Relaxed point defects in Ca2ZrO4 (Pbam)

Each is one defect in a periodic cell, named by the atoms that it adds and removes. Nearby atoms may have rearranged, and its site needn't be the most stable one. Unless it was free, the lattice is the bulk crystal's, which may come from another functional.

Mn in place of one Zr atom (Ca24MnO48Zr11, charge +3, atomic moments summing to 2 μB), loosely relaxed in r2SCAN:
84
Lattice="5.7163 -9.8525 0 5.7163 9.8525 0 5.7163 0 9.8665" pbc="T T T"
Ca 6.102 -6.727 0
O 4.174 -5.383 0.013
O 7.274 -4.485 0.004
Ca 2.474 -1.749 0.021
Ca 3.221 1.75 0.003
Ca 8.958 1.754 0.017
O 7.263 5.377 0.014
O 10.198 -0.45 0.202
O 1.22 0.443 0.152
O 7.785 -6.828 1.642
Zr 8.58 -4.93 1.637
O 3.633 -2.997 1.641
O 9.392 -3.008 1.638
O 6.518 -1.911 1.641
Zr 5.722 0.001 1.642
O 10.748 1.723 1.628
O 4.914 1.904 1.642
O 7.804 2.989 1.642
Zr 8.575 4.924 1.637
O 6.427 8.146 1.627
Mn 11.386 -0.019 1.671
O 10.204 -0.45 3.101
O 12.652 0.445 3.149
Ca 6.101 -6.728 3.276
O 9.885 -5.354 3.28
O 7.279 -4.485 3.276
Ca 5.338 -3.163 3.288
Ca 11.055 -3.138 3.286
Ca 8.2 -1.766 3.283
O 4.41 -0.423 3.304
O 7.031 0.418 3.303
Ca 8.962 1.75 3.257
Ca 3.224 1.752 3.284
Ca 6.096 3.157 3.288
O 9.888 4.468 3.265
O 7.265 5.381 3.265
Ca 8.193 8.107 3.261
O 7.772 -6.847 4.917
Zr 8.576 -4.928 4.932
O 9.381 -3.004 4.917
O 6.521 -1.906 4.938
O 12.239 -1.902 4.887
Zr 11.459 0.01 4.897
O 4.916 1.905 4.938
O 10.619 1.893 4.886
O 7.779 3.007 4.919
Zr 8.579 4.926 4.918
O 9.375 6.84 4.92
Zr 5.711 -0.003 4.967
O 10.135 -0.437 6.524
O 12.737 0.435 6.521
Ca 8.954 -8.075 6.587
O 9.879 -5.366 6.582
O 7.273 -4.489 6.581
Ca 11.057 -3.15 6.567
Ca 8.202 -1.781 6.587
Ca 13.919 -1.781 6.561
O 4.417 -0.439 6.637
O 7.026 0.437 6.644
Ca 8.956 1.778 6.561
Ca 6.097 3.152 6.582
Ca 11.81 3.156 6.563
O 9.878 4.489 6.568
O 7.275 5.363 6.567
Ca 11.057 6.703 6.581
Zr 8.574 -4.93 8.23
O 9.373 -3.011 8.227
O 12.236 -1.906 8.212
Zr 11.425 -0.005 8.2
O 10.629 1.903 8.214
O 7.773 3.005 8.231
O 13.489 3.009 8.226
Zr 8.577 4.925 8.22
O 9.376 6.849 8.231
O 10.616 -7.958 8.26
O 6.523 -1.902 8.255
Zr 5.747 0.008 8.273
O 12.748 0.419 9.849
Ca 11.052 -3.163 9.862
Ca 13.915 -1.765 9.865
O 10.12 -0.426 9.852
Ca 11.811 3.155 9.862
O 9.887 4.494 9.865
Ca 11.056 6.711 9.858

Mn in place of one Zr atom (Ca24MnO48Zr11, charge +1, atomic moments summing to 2 μB), loosely relaxed in r2SCAN:
84
Lattice="5.7163 -9.8525 0 5.7163 9.8525 0 5.7163 0 9.8665" pbc="T T T"
O 4.176 -5.377 0.015
O 7.274 -4.494 0
Ca 8.19 -1.761 0.003
Ca 2.471 -1.741 0.012
Ca 8.965 1.744 0.013
Ca 3.239 1.753 0.005
O 7.261 5.375 0.015
O 1.229 0.444 0.146
O 10.197 -0.449 0.169
O 7.781 -6.833 1.642
Zr 8.577 -4.928 1.643
O 3.617 -2.989 1.641
O 9.382 -3.015 1.642
O 6.509 -1.92 1.641
Zr 5.72 0.001 1.642
Mn 11.404 -0.01 1.644
O 10.752 1.732 1.643
O 4.926 1.918 1.641
O 7.822 2.989 1.643
Zr 8.578 4.928 1.641
O 6.414 8.131 1.643
O 10.195 -0.45 3.122
O 12.661 0.444 3.136
Ca 6.106 -6.737 3.289
O 9.885 -5.355 3.285
O 7.272 -4.494 3.284
Ca 5.333 -3.157 3.287
Ca 11.049 -3.12 3.293
Ca 8.189 -1.763 3.28
O 4.406 -0.421 3.301
O 7.031 0.418 3.3
Ca 8.965 1.742 3.272
Ca 3.239 1.754 3.278
Ca 6.101 3.152 3.288
O 9.889 4.475 3.269
O 7.262 5.373 3.269
Ca 8.188 8.111 3.272
O 7.782 -6.85 4.918
Zr 8.577 -4.928 4.932
O 9.371 -3.004 4.917
O 6.511 -1.916 4.939
O 12.238 -1.909 4.909
Zr 11.447 0.001 4.871
O 4.925 1.911 4.938
O 10.627 1.9 4.907
O 7.786 3.007 4.92
Zr 8.577 4.925 4.927
O 9.365 6.843 4.92
Zr 5.714 -0.004 4.957
O 10.134 -0.436 6.521
O 12.737 0.433 6.52
Ca 8.959 -8.08 6.583
O 9.882 -5.358 6.581
O 7.271 -4.498 6.582
Ca 11.054 -3.148 6.572
Ca 8.196 -1.776 6.582
Ca 13.913 -1.778 6.568
O 4.417 -0.437 6.627
O 7.02 0.433 6.632
Ca 8.959 1.772 6.568
Ca 6.098 3.147 6.579
Ca 11.815 3.146 6.57
O 9.884 4.494 6.568
O 7.268 5.356 6.568
Ca 11.053 6.704 6.579
O 10.626 -7.95 8.243
Zr 8.577 -4.927 8.227
O 9.366 -3.009 8.23
O 6.521 -1.908 8.241
O 12.228 -1.914 8.211
Zr 11.43 -0.003 8.193
O 10.641 1.912 8.213
O 7.781 3.003 8.232
O 13.503 3.007 8.23
Zr 8.576 4.925 8.214
O 9.371 6.848 8.234
Zr 5.73 0.003 8.281
O 10.122 -0.42 9.849
O 12.747 0.419 9.85
Ca 11.823 -6.738 9.862
Ca 11.05 -3.156 9.863
Ca 11.818 3.154 9.862
O 9.883 4.498 9.865
Ca 11.048 6.732 9.857

Mn in place of one Zr atom (Ca24MnO48Zr11, charge -3, atomic moments summing to 4 μB), loosely relaxed in r2SCAN:
84
Lattice="5.7163 -9.8525 0 5.7163 9.8525 0 5.7163 0 9.8665" pbc="T T T"
Ca 6.1 -6.758 0.015
Ca 5.322 -3.173 0
Ca 2.446 -1.721 0.012
O 4.412 -0.425 0.014
O 7.024 0.423 0.014
Ca 8.99 1.719 0.013
Ca 6.113 3.171 -0.001
Ca 5.337 6.756 0.015
O 7.803 -6.855 1.643
Zr 8.576 -4.928 1.643
O 3.646 -3.003 1.642
O 9.349 -3 1.642
O 6.492 -1.926 1.641
Zr 5.717 -0.001 1.646
Mn 11.434 -0.001 1.643
O 4.943 1.924 1.641
O 10.639 1.901 1.642
O 7.79 3.002 1.641
Zr 8.576 4.926 1.641
O 6.513 7.949 1.641
Ca 6.099 -6.758 3.27
O 9.903 -5.362 3.286
O 7.25 -4.494 3.286
Ca 5.322 -3.172 3.284
Ca 11.053 -3.097 3.269
Ca 8.179 -1.785 3.294
O 4.407 -0.426 3.269
O 7.029 0.423 3.268
Ca 8.99 1.72 3.271
Ca 3.258 1.782 3.293
Ca 6.114 3.169 3.285
O 9.916 4.502 3.289
O 7.236 5.348 3.289
Ca 8.162 8.13 3.271
O 10.029 -0.453 3.466
O 12.84 0.451 3.467
O 7.794 -6.843 4.946
Zr 8.576 -4.927 4.932
O 9.358 -3.012 4.946
O 6.498 -1.93 4.925
Zr 5.719 -0.002 4.94
Zr 11.434 -0.001 4.866
O 4.938 1.926 4.925
O 7.795 2.999 4.925
Zr 8.576 4.925 4.926
O 9.357 6.851 4.925
O 12.22 -1.936 4.957
O 10.648 1.933 4.957
O 4.399 -0.422 6.515
O 7.037 0.418 6.515
Ca 8.958 -8.093 6.576
O 9.91 -5.355 6.577
O 7.243 -4.5 6.577
Ca 11.047 -3.168 6.577
Ca 8.195 -1.762 6.575
Ca 13.912 -1.761 6.575
O 10.111 -0.422 6.633
O 12.757 0.42 6.633
Ca 8.956 1.758 6.576
Ca 6.104 3.167 6.574
Ca 11.821 3.165 6.577
O 9.91 4.496 6.574
O 7.241 5.354 6.574
Ca 11.048 6.682 6.574
O 10.649 -7.92 8.194
Zr 8.577 -4.927 8.227
O 9.357 -3.001 8.226
O 6.504 -1.937 8.193
O 12.214 -1.928 8.226
Zr 11.434 -0.001 8.201
O 10.654 1.926 8.226
O 7.793 3.01 8.204
O 13.512 2.999 8.226
Zr 8.576 4.925 8.217
O 9.358 6.841 8.204
Zr 5.719 -0.002 8.29
O 15.742 -0.454 9.683
O 7.127 0.451 9.682
O 9.918 -5.352 9.862
O 12.967 -4.494 9.865
Ca 13.895 -1.786 9.857
Ca 8.973 1.784 9.858
O 9.901 4.492 9.865
O 12.951 5.349 9.862

Mn in place of one Zr atom (Ca24MnO48Zr11, charge +2, atomic moments summing to 1.2 μB), loosely relaxed in r2SCAN:
84
Lattice="5.7163 -9.8525 0 5.7163 9.8525 0 5.7163 0 9.8665" pbc="T T T"
O 4.175 -5.381 0.011
O 7.275 -4.492 0.002
Ca 8.199 -1.759 0.001
Ca 2.472 -1.749 0.017
Ca 8.963 1.749 0.015
Ca 3.23 1.751 0.002
O 4.166 4.495 0
O 7.261 5.378 0.014
O 1.229 0.444 0.144
O 10.192 -0.446 0.161
O 7.782 -6.839 1.643
Zr 8.579 -4.928 1.644
O 3.63 -2.994 1.641
O 9.38 -3.009 1.644
O 6.514 -1.912 1.642
Zr 5.721 0 1.643
Mn 11.407 -0.01 1.648
O 10.747 1.738 1.641
O 4.92 1.908 1.643
O 7.809 2.989 1.643
Zr 8.578 4.926 1.637
O 6.421 8.126 1.637
O 10.201 -0.447 3.114
O 12.662 0.441 3.145
Ca 6.106 -6.73 3.284
O 9.887 -5.359 3.284
O 7.271 -4.49 3.282
Ca 5.335 -3.162 3.289
Ca 11.049 -3.131 3.291
Ca 8.198 -1.761 3.282
O 4.407 -0.424 3.303
O 7.032 0.419 3.302
Ca 8.964 1.748 3.265
Ca 3.231 1.751 3.283
Ca 6.1 3.157 3.29
O 9.887 4.473 3.271
O 7.268 5.376 3.27
Ca 8.189 8.102 3.268
O 7.782 -6.852 4.917
Zr 8.576 -4.928 4.93
O 9.372 -3 4.916
O 6.517 -1.908 4.94
O 12.237 -1.906 4.902
Zr 11.448 0.004 4.882
O 4.92 1.906 4.939
O 10.625 1.898 4.9
O 7.78 3.007 4.921
Zr 8.579 4.925 4.931
O 9.373 6.84 4.923
Zr 5.717 -0.002 4.963
O 10.13 -0.437 6.523
O 12.74 0.434 6.521
Ca 8.957 -8.075 6.589
O 9.88 -5.362 6.579
O 7.271 -4.493 6.577
Ca 11.052 -3.151 6.565
Ca 8.197 -1.779 6.591
Ca 13.913 -1.782 6.562
O 4.413 -0.438 6.627
O 7.024 0.437 6.632
Ca 8.957 1.776 6.561
Ca 11.816 3.149 6.564
Ca 6.098 3.151 6.587
O 9.887 4.489 6.572
O 7.267 5.359 6.571
Ca 11.054 6.702 6.586
O 10.626 -7.953 8.246
Zr 8.574 -4.927 8.227
O 9.372 -3.01 8.228
O 6.522 -1.904 8.246
O 12.231 -1.909 8.211
Zr 11.428 -0.004 8.192
O 10.635 1.906 8.212
O 7.781 3.001 8.232
O 13.494 3.01 8.227
Zr 8.578 4.925 8.214
O 9.37 6.85 8.232
Zr 5.729 0.002 8.278
O 12.745 0.422 9.849
Ca 11.823 -6.73 9.863
Ca 11.052 -3.163 9.86
O 10.122 -0.423 9.851
Ca 11.815 3.158 9.859
Ca 11.046 6.727 9.861

Mn in place of one Zr atom (Ca64MnO128Zr31, charge -1, atomic moments summing to 3.9 μB), relaxed in r2SCAN:
224
Lattice="11.4325 -9.8525 0 11.4325 9.8525 0 0 -9.8525 13.1554" pbc="T T T"
Ca 11.834 -6.791 0.014
O 9.901 -5.39 0.011
O 7.271 -4.509 0.002
O 12.987 -4.499 0.001
Ca 11.06 -3.172 0.002
Ca 16.765 -3.154 -0.001
Ca 5.324 -3.142 0.002
Ca 8.202 -1.79 0.001
Ca 13.906 -1.773 0
Ca 19.62 -1.767 0.002
Ca 2.45 -1.707 0.013
O 4.424 -0.432 0.003
O 10.122 -0.431 0.002
O 12.743 0.432 0.001
O 18.441 0.432 0.003
Ca 20.415 1.707 0.013
Ca 3.245 1.767 0.002
Ca 8.959 1.773 0
Ca 14.664 1.79 0.001
Ca 17.541 3.143 0.002
Ca 6.1 3.154 -0.001
Ca 11.805 3.172 0.002
O 9.878 4.5 0.002
O 15.595 4.509 0.002
O 12.964 5.39 0.011
Ca 11.031 6.791 0.014
Mn 11.432 -9.853 1.644
O 10.691 -8.093 1.644
O 7.804 -6.87 1.644
O 13.522 -6.841 1.644
Zr 8.585 -4.95 1.644
Zr 14.29 -4.927 1.644
O 3.628 -2.982 1.645
O 9.375 -3.027 1.644
O 15.084 -3.005 1.644
O 20.776 -3.011 1.644
O 6.516 -1.922 1.644
O 12.224 -1.92 1.644
O 17.927 -1.915 1.645
O 0.741 -1.76 1.645
Zr 5.732 0.002 1.644
Zr 11.433 0 1.644
Zr 17.134 -0.002 1.644
O 4.938 1.915 1.644
O 10.642 1.92 1.645
O 16.349 1.922 1.645
O 7.782 3.006 1.644
O 13.491 3.028 1.644
Zr 8.575 4.927 1.644
Zr 14.28 4.95 1.644
O 10.098 -10.317 3.342
O 12.77 -9.389 3.344
Ca 8.983 -8.145 3.275
Ca 14.678 -8.085 3.287
Ca 11.834 -6.791 3.275
Ca 6.108 -6.71 3.286
Ca 17.533 -6.698 3.29
O 9.901 -5.39 3.277
O 15.608 -5.351 3.291
O 4.162 -5.343 3.287
O 7.271 -4.509 3.286
O 12.987 -4.499 3.287
O 18.69 -4.501 3.291
Ca 11.06 -3.172 3.286
Ca 16.765 -3.154 3.29
Ca 5.324 -3.142 3.286
Ca 8.202 -1.79 3.288
Ca 13.906 -1.773 3.288
Ca 19.62 -1.767 3.287
Ca 2.45 -1.707 3.276
O 4.424 -0.432 3.286
O 10.122 -0.431 3.287
O 15.826 -0.425 3.291
O 7.04 0.426 3.291
O 12.743 0.432 3.287
O 18.442 0.432 3.285
Ca 8.959 1.773 3.289
Ca 14.664 1.79 3.288
Ca 11.806 3.172 3.287
O 9.878 4.5 3.287
O 12.964 5.39 3.277
Ca 11.032 6.791 3.275
O 12.231 -11.773 4.943
Zr 11.434 -9.852 4.86
O 4.918 -7.932 4.931
O 10.635 -7.932 4.942
O 16.364 -7.938 4.935
O 7.785 -6.859 4.929
O 13.508 -6.839 4.939
Zr 8.589 -4.953 4.927
Zr 2.844 -4.899 4.927
Zr 14.288 -4.926 4.931
Zr 20.009 -4.926 4.931
O 3.648 -2.993 4.929
O 9.373 -3.028 4.926
O 15.083 -3.006 4.935
O 20.79 -3.013 4.939
O 6.515 -1.92 4.931
O 12.224 -1.92 4.929
O 17.935 -1.914 4.935
Zr 5.724 -0.001 4.933
Zr 11.433 0 4.944
Zr 17.141 0.001 4.933
O 10.641 1.92 4.93
O 7.783 3.006 4.935
O 13.493 3.028 4.926
Ca 11.049 -12.993 6.573
Ca 8.198 -11.621 6.575
Ca 13.904 -11.612 6.575
O 10.118 -10.286 6.595
O 15.846 -10.284 6.576
O 7.02 -9.42 6.575
O 12.748 -9.419 6.596
Ca 8.961 -8.093 6.574
Ca 14.667 -8.083 6.575
Ca 6.098 -6.702 6.573
Ca 11.816 -6.711 6.573
Ca 17.531 -6.701 6.579
O 9.889 -5.362 6.58
O 15.604 -5.352 6.581
O 21.316 -5.36 6.578
O 4.165 -5.348 6.569
O 1.544 -4.49 6.58
O 7.268 -4.504 6.569
O 12.982 -4.492 6.578
O 18.694 -4.5 6.581
Ca 5.335 -3.151 6.573
Ca 11.052 -3.151 6.577
Ca 16.767 -3.151 6.579
Ca 8.198 -1.782 6.575
Ca 13.906 -1.771 6.578
O 10.12 -0.435 6.57
O 15.835 -0.429 6.58
O 7.031 0.429 6.58
O 12.746 0.434 6.57
Ca 8.96 1.772 6.578
Ca 14.667 1.783 6.575
Ca 11.813 3.152 6.578
O 9.364 -12.867 8.225
O 15.085 -12.857 8.219
O 6.511 -11.769 8.223
O 12.226 -11.773 8.227
Zr 5.716 -9.852 8.222
Zr 11.432 -9.852 8.194
Zr 17.149 -9.852 8.222
O 4.922 -7.935 8.221
O 10.639 -7.931 8.227
O 16.354 -7.935 8.223
O 2.068 -6.838 8.219
O 7.78 -6.848 8.219
O 13.501 -6.838 8.225
O 19.212 -6.848 8.225
Zr 2.858 -4.921 8.221
Zr 8.575 -4.931 8.221
Zr 14.29 -4.921 8.223
Zr 20.007 -4.931 8.224
O 9.364 -3.014 8.219
O 15.085 -3.004 8.225
O 6.511 -1.917 8.221
O 12.226 -1.921 8.217
O 10.64 1.921 8.217
Zr 11.432 0 8.25
O 10.118 -0.434 9.849
O 12.748 0.433 9.849
Ca 11.816 -16.564 9.871
O 9.889 -15.215 9.864
O 12.982 -14.345 9.866
Ca 11.052 -13.004 9.866
Ca 8.198 -11.635 9.869
Ca 13.906 -11.624 9.866
O 4.413 -10.284 9.869
O 10.12 -10.287 9.874
O 15.835 -10.281 9.864
O 7.031 -9.424 9.864
O 12.745 -9.418 9.874
O 18.452 -9.421 9.868
Ca 3.235 -8.083 9.869
Ca 8.96 -8.081 9.866
Ca 14.667 -8.07 9.869
Ca 20.393 -8.093 9.869
Ca 6.098 -6.701 9.865
Ca 11.813 -6.701 9.867
Ca 17.53 -6.702 9.871
O 4.171 -5.352 9.863
O 9.884 -5.36 9.866
O 15.597 -5.348 9.875
O 7.261 -4.5 9.863
O 12.976 -4.49 9.864
O 18.701 -4.504 9.875
Ca 5.335 -3.152 9.865
Ca 16.767 -3.151 9.871
Ca 11.049 -3.141 9.871
Ca 8.198 -1.769 9.869
Ca 13.904 -1.759 9.87
Zr 8.589 -14.806 11.517
Zr 14.288 -14.779 11.513
O 9.372 -12.88 11.518
O 15.083 -12.858 11.509
O 6.515 -11.772 11.513
O 12.224 -11.772 11.514
O 17.935 -11.767 11.509
Zr 5.724 -9.853 11.511
Zr 11.433 -9.852 11.5
Zr 17.141 -9.852 11.511
O 4.931 -7.938 11.509
O 10.641 -7.932 11.515
O 16.35 -7.932 11.513
O 22.067 -7.932 11.502
O 19.217 -6.859 11.515
O 2.075 -6.839 11.505
O 7.783 -6.846 11.509
O 13.493 -6.824 11.518
Zr 8.577 -4.926 11.513
Zr 14.276 -4.899 11.517
O 9.358 -3.013 11.506
O 15.081 -2.993 11.515
O 12.23 -1.92 11.502
Zr 11.433 0 11.584
O 21.529 -10.316 13.101
O 1.336 -9.388 13.101
O 15.608 -15.203 13.153
O 15.826 -10.278 13.153
O 7.04 -9.427 13.153
O 7.258 -4.501 13.153

Mn in place of one Zr atom (Ca64MnO128Zr31, charge -2, atomic moments summing to 4.7 μB), loosely relaxed in r2SCAN:
224
Lattice="11.4325 -9.8525 0 11.4325 9.8525 0 0 -9.8525 13.1554" pbc="T T T"
Ca 11.817 -6.791 0.021
O 7.273 -4.503 0
O 12.991 -4.489 0.004
Ca 11.055 -3.167 -0.001
Ca 5.326 -3.145 0.001
Ca 8.201 -1.792 0
Ca 13.904 -1.775 0
Ca 2.441 -1.705 0.016
O 4.442 -0.438 0.005
O 10.118 -0.431 0.009
O 12.747 0.431 0.009
O 18.423 0.438 0.005
Ca 20.424 1.706 0.016
Ca 8.961 1.775 0.001
Ca 14.664 1.793 0
Ca 17.539 3.145 0.001
Ca 11.81 3.167 0
O 9.875 4.49 0.004
O 15.592 4.503 0
Ca 11.049 6.791 0.021
Mn 11.433 -9.852 1.644
O 10.625 -7.939 1.645
O 7.775 -6.851 1.644
O 13.531 -6.843 1.644
Zr 8.596 -4.957 1.644
Zr 14.289 -4.926 1.644
O 3.658 -3.002 1.644
O 9.374 -3.024 1.644
O 15.085 -3.003 1.644
O 20.767 -3.009 1.644
O 0.808 -1.913 1.644
O 6.522 -1.921 1.644
O 12.224 -1.921 1.644
O 17.918 -1.914 1.644
Zr 5.738 0 1.644
Zr 11.433 0 1.644
Zr 17.127 0 1.645
O 4.947 1.914 1.645
O 10.642 1.921 1.644
O 16.343 1.921 1.645
O 7.78 3.003 1.644
O 13.491 3.024 1.644
Zr 8.576 4.926 1.644
Zr 14.27 4.957 1.644
Ca 8.992 -8.147 3.273
Ca 14.684 -8.077 3.295
Ca 11.817 -6.791 3.268
Ca 6.107 -6.707 3.287
Ca 17.535 -6.699 3.29
O 9.9 -5.356 3.295
O 4.16 -5.35 3.289
O 15.61 -5.349 3.292
O 7.273 -4.503 3.288
O 12.991 -4.49 3.285
O 18.688 -4.504 3.292
Ca 11.055 -3.167 3.289
Ca 16.763 -3.154 3.29
Ca 5.326 -3.145 3.287
Ca 8.201 -1.792 3.288
Ca 13.904 -1.775 3.288
Ca 19.614 -1.775 3.295
Ca 2.441 -1.705 3.273
O 4.442 -0.438 3.283
O 10.118 -0.431 3.28
O 15.817 -0.425 3.295
O 7.048 0.425 3.294
O 12.747 0.431 3.28
O 18.423 0.438 3.283
Ca 8.961 1.775 3.288
Ca 14.664 1.793 3.289
Ca 11.81 3.167 3.289
O 9.874 4.49 3.285
O 12.965 5.356 3.295
Ca 11.049 6.791 3.268
O 10.03 -10.314 3.462
O 12.836 -9.392 3.462
Zr 11.433 -9.853 4.866
O 4.917 -7.931 4.936
O 16.368 -7.94 4.937
O 7.784 -6.851 4.933
O 13.514 -6.825 4.949
Zr 2.848 -4.909 4.928
Zr 8.584 -4.944 4.927
Zr 14.288 -4.921 4.932
Zr 20.01 -4.931 4.932
O 3.649 -3.001 4.933
O 9.369 -3.018 4.934
O 15.085 -2.998 4.935
O 20.783 -3.027 4.949
O 6.516 -1.921 4.936
O 12.224 -1.922 4.927
O 17.93 -1.913 4.937
Zr 5.731 -0.002 4.931
Zr 11.433 0 4.934
Zr 17.135 0.002 4.931
O 10.642 1.921 4.927
O 7.78 2.998 4.935
O 13.496 3.018 4.934
O 12.226 -11.789 4.962
O 10.64 -7.917 4.961
O 10.118 -0.431 6.548
O 12.748 0.431 6.548
Ca 11.05 -12.997 6.577
Ca 8.201 -11.616 6.573
Ca 13.9 -11.609 6.577
O 10.107 -10.285 6.644
O 15.85 -10.288 6.573
O 7.015 -9.417 6.573
O 12.759 -9.42 6.644
Ca 8.966 -8.096 6.577
Ca 14.664 -8.089 6.573
Ca 6.101 -6.702 6.575
Ca 11.815 -6.707 6.577
Ca 17.53 -6.702 6.579
O 4.169 -5.351 6.577
O 9.887 -5.354 6.585
O 21.314 -5.367 6.578
O 15.609 -5.345 6.58
O 1.545 -4.498 6.584
O 7.263 -4.502 6.577
O 12.984 -4.486 6.578
O 18.689 -4.507 6.579
Ca 5.332 -3.151 6.575
Ca 11.05 -3.151 6.577
Ca 16.768 -3.151 6.579
Ca 8.199 -1.777 6.578
Ca 13.905 -1.771 6.576
O 15.833 -0.428 6.585
O 7.033 0.428 6.584
Ca 8.96 1.771 6.576
Ca 14.666 1.777 6.578
Ca 11.815 3.151 6.578
O 9.36 -12.867 8.225
O 15.085 -12.856 8.22
O 6.51 -11.768 8.221
O 12.224 -11.778 8.239
Zr 5.716 -9.852 8.222
Zr 11.432 -9.852 8.199
Zr 17.149 -9.852 8.222
O 4.922 -7.936 8.223
O 10.641 -7.927 8.238
O 16.355 -7.936 8.221
O 2.072 -6.838 8.219
O 7.78 -6.849 8.22
O 13.505 -6.838 8.225
O 19.212 -6.849 8.224
Zr 2.86 -4.922 8.221
Zr 8.573 -4.93 8.221
Zr 14.292 -4.922 8.222
Zr 20.005 -4.93 8.223
O 9.36 -3.015 8.219
O 15.085 -3.003 8.224
O 6.51 -1.916 8.223
O 12.224 -1.926 8.205
Zr 11.433 0 8.245
O 10.641 1.926 8.205
O 10.106 -0.432 9.8
O 12.759 0.433 9.8
Ca 11.815 -16.56 9.867
O 9.887 -15.207 9.859
O 12.984 -14.338 9.866
Ca 11.05 -13.004 9.866
Ca 8.199 -11.629 9.866
Ca 13.905 -11.623 9.868
O 4.418 -10.288 9.872
O 10.117 -10.284 9.897
O 15.833 -10.28 9.86
O 7.033 -9.424 9.859
O 12.748 -9.421 9.896
O 18.448 -9.417 9.871
Ca 3.232 -8.089 9.871
Ca 8.96 -8.081 9.868
Ca 14.666 -8.075 9.866
Ca 20.398 -8.095 9.867
Ca 6.097 -6.702 9.865
Ca 11.815 -6.701 9.866
Ca 17.533 -6.701 9.869
O 9.882 -5.366 9.866
O 15.602 -5.351 9.867
O 4.176 -5.345 9.865
O 7.256 -4.507 9.865
O 12.978 -4.498 9.859
O 18.696 -4.502 9.867
Ca 5.336 -3.151 9.865
Ca 16.764 -3.151 9.869
Ca 11.05 -3.145 9.867
Ca 8.201 -1.763 9.871
Ca 13.899 -1.757 9.867
O 10.64 -17.769 11.483
Zr 8.584 -14.796 11.516
Zr 14.288 -14.773 11.512
O 9.369 -12.87 11.51
O 15.085 -12.85 11.509
O 6.516 -11.774 11.508
O 12.224 -11.774 11.517
O 17.93 -11.765 11.507
Zr 5.731 -9.854 11.513
Zr 11.433 -9.852 11.51
Zr 17.135 -9.85 11.513
O 4.935 -7.94 11.507
O 10.642 -7.931 11.517
O 16.35 -7.931 11.508
O 7.78 -6.854 11.509
O 19.216 -6.851 11.511
O 2.082 -6.825 11.495
O 13.496 -6.834 11.51
Zr 8.577 -4.931 11.512
Zr 14.281 -4.908 11.516
O 9.351 -3.027 11.495
O 15.081 -3.001 11.511
O 12.225 -1.936 11.483
Zr 11.432 0.001 11.578
O 21.462 -10.313 12.982
O 1.403 -9.39 12.982
O 9.9 -15.208 13.149
Ca 19.614 -11.628 13.149
O 15.818 -10.277 13.15
O 7.048 -9.428 13.149
Ca 3.251 -8.077 13.149
O 12.965 -4.497 13.149
O 15.61 -15.201 13.152
Ca 16.763 -13.006 13.154
Ca 6.102 -6.699 13.154
O 7.255 -4.503 13.152
